Relaxed surfaces of Ni2MnSi (Fm-3m)

Miller indices refer to the conventional cell with roughly a = 5.7 Å. A slab's termination, or an adsorbate's site, needn't be the most stable one. Unless it was free, the lattice is the bulk crystal's, which may come from another functional.

A (331) slab (8 Mn, 16 Ni and 8 Si atoms, net moment 35.8 μB), relaxed in r2SCAN with the first 12 atoms held:
32
Lattice="4.0041 0 0 2.0021 8.7268 0 0 0 24.3482" pbc="T T F"
Ni 2.002 7.808 10.388
Mn 4.004 6.43 10.713
Ni 2.002 5.052 11.037
Si 4.004 3.674 11.362
Ni 2.002 2.297 11.687
Mn 4.004 0.919 12.012
Ni 4.004 8.268 12.336
Si 2.002 6.89 12.661
Ni 4.004 5.512 12.986
Mn 2.002 4.134 13.311
Ni 4.004 2.756 13.636
Si 2.002 1.378 13.96
Ni 2.002 3.987 7.341
Si 4.004 2.739 7.579
Ni 2.002 1.473 7.926
Mn 2.002 8.705 7.893
Ni 4.004 7.372 8.55
Si 2.002 6.015 8.689
Ni 4.004 4.764 8.827
Mn 2.002 3.278 9.483
Ni 4.004 1.793 9.776
Si 2.002 0.453 10.032
Ni 4.004 0.102 14.316
Mn 4.004 7.359 14.516
Ni 2.002 5.947 14.908
Si 4.004 4.565 15.363
Ni 2.002 3.225 15.504
Ni 2.002 0.377 16.118
Mn 4.004 1.917 16.2
Si 2.002 7.823 16.495
Ni 4.004 6.537 16.685
Mn 2.002 5.053 17.221
